Relaxed surfaces of ScMg2Ag (Fm-3m)

Miller indices refer to the conventional cell with roughly a = 6.8 Å. A slab's termination, or an adsorbate's site, needn't be the most stable one. Unless it was free, the lattice is the bulk crystal's, which may come from another functional.

A (110) slab (4 Ag, 8 Mg and 4 Sc atoms), relaxed in RPBE with the first 8 atoms held:
16
Lattice="4.9153 0 0 0 6.9512 0 0 0 22.2729" pbc="T T F"
Ag 2.458 0 9.908
Mg 0 1.738 9.908
Sc 2.458 3.476 9.908
Mg 0 5.213 9.908
Sc 0 0 12.365
Mg 2.458 1.738 12.365
Ag 0 3.476 12.365
Mg 2.458 5.213 12.365
Mg 2.458 1.815 7.308
Mg 2.458 5.136 7.308
Sc 0 0 7.416
Ag 0 3.476 7.72
Ag 2.458 0 14.553
Sc 2.458 3.476 14.857
Mg 0 1.66 14.964
Mg 0 5.291 14.964

A (110) slab (4 Ag, 8 Mg and 4 Sc atoms), relaxed in RPBE with the first 8 atoms held:
16
Lattice="4.9153 0 0 0 6.9512 0 0 0 22.2729" pbc="T T F"
Mg 2.458 1.815 6.058
Mg 2.458 5.136 6.058
Sc 0 0 6.166
Ag 0 3.476 6.47
Ag 2.458 0 8.658
Mg 0 1.738 8.658
Sc 2.458 3.476 8.658
Mg 0 5.213 8.658
Mg 2.458 1.764 11.058
Ag 0 3.476 11.064
Mg 2.458 5.188 11.058
Sc 0 0 11.328
Ag 2.458 0 13.288
Sc 2.458 3.476 13.522
Mg 0 1.678 13.871
Mg 0 5.273 13.871

A (110) slab with H added as an adsorbate (8 Ag, 1 H, 16 Mg and 8 Sc atoms), relaxed in RPBE with the first 16 atoms held:
33
Lattice="4.9153 6.9512 0 -4.9153 6.9512 0 0 0 22.2729" pbc="T T F"
Mg -2.458 5.136 6.058
Mg 2.458 5.136 6.058
Mg -2.458 8.767 6.058
Mg 2.458 8.767 6.058
Sc 0 0 6.166
Sc 0 6.951 6.166
Ag 0 3.476 6.47
Ag 0 10.427 6.47
Mg 0 1.738 8.658
Sc -2.458 3.476 8.658
Sc 2.458 3.476 8.658
Mg 0 5.213 8.658
Ag -2.458 6.951 8.658
Ag 2.458 6.951 8.658
Mg 0 8.689 8.658
Mg 0 12.165 8.658
Ag 0.162 10.427 10.839
Ag -0.088 3.476 10.937
Mg -2.14 5.39 11.031
Mg 2.776 8.513 11.031
Mg 2.018 5.314 11.07
Mg -2.897 8.589 11.07
Sc -0.049 7.713 11.915
Sc -0.049 13.141 11.915
Sc -1.543 10.427 13.26
Sc 1.768 10.427 13.368
Ag 2.397 6.819 13.466
Ag -2.518 7.083 13.466
Mg -0.194 1.887 13.559
Mg -0.194 5.064 13.559
H -1.237 3.476 14.343
Mg 0.034 8.107 14.822
Mg 0.034 12.747 14.822

A (110) slab with H added as an adsorbate (8 Ag, 1 H, 16 Mg and 8 Sc atoms), relaxed in RPBE with the first 16 atoms held:
33
Lattice="4.9153 6.9512 0 -4.9153 6.9512 0 0 0 22.2729" pbc="T T F"
Mg -2.458 5.136 6.058
Mg 2.458 5.136 6.058
Mg -2.458 8.767 6.058
Mg 2.458 8.767 6.058
Sc 0 0 6.166
Sc 0 6.951 6.166
Ag 0 3.476 6.47
Ag 0 10.427 6.47
Mg 0 1.738 8.658
Sc -2.458 3.476 8.658
Sc 2.458 3.476 8.658
Mg 0 5.213 8.658
Ag -2.458 6.951 8.658
Ag 2.458 6.951 8.658
Mg 0 8.689 8.658
Mg 0 12.165 8.658
Ag -0.011 3.465 10.892
Ag 0.016 10.431 10.862
Mg -2.098 5.327 11.067
Mg 2.088 5.317 11.071
Mg -2.797 8.598 11.061
Mg 2.791 8.586 11.058
Sc -0.003 13.238 11.752
Sc 0 7.686 11.873
Ag 2.474 6.921 13.431
Ag -2.466 6.956 13.427
Sc -1.549 10.418 13.386
Sc 1.581 10.415 13.385
Mg -0.006 1.958 13.545
Mg -0.016 4.986 13.552
H 0.022 10.747 14.717
Mg 0.026 12.906 14.667
Mg 0.017 7.891 14.765

A (110) slab (8 Ag, 16 Mg and 8 Sc atoms), relaxed in RPBE with the first 16 atoms held:
32
Lattice="4.9153 6.9512 0 -4.9153 6.9512 0 0 0 22.2729" pbc="T T F"
Mg -2.458 5.136 6.058
Mg 2.458 5.136 6.058
Mg -2.458 8.767 6.058
Mg 2.458 8.767 6.058
Sc 0 0 6.166
Sc 0 6.951 6.166
Ag 0 3.476 6.47
Ag 0 10.427 6.47
Mg 0 1.738 8.658
Sc -2.458 3.476 8.658
Sc 2.458 3.476 8.658
Mg 0 5.213 8.658
Ag -2.458 6.951 8.658
Ag 2.458 6.951 8.658
Mg 0 8.689 8.658
Mg 0 12.165 8.658
Ag 0.003 10.427 10.836
Ag 0.011 3.475 10.936
Mg -2.073 5.357 11.04
Mg 2.079 5.367 11.035
Mg -2.828 8.543 11.045
Mg 2.836 8.554 11.055
Sc 0.003 7.728 11.913
Sc 0.001 13.135 11.903
Sc -1.665 10.447 13.297
Sc 1.648 10.451 13.307
Ag -2.456 6.932 13.445
Ag 2.456 6.923 13.447
Mg 0.019 1.921 13.569
Mg 0.004 5.031 13.568
Mg -0.005 8.103 14.808
Mg -0.007 12.772 14.82
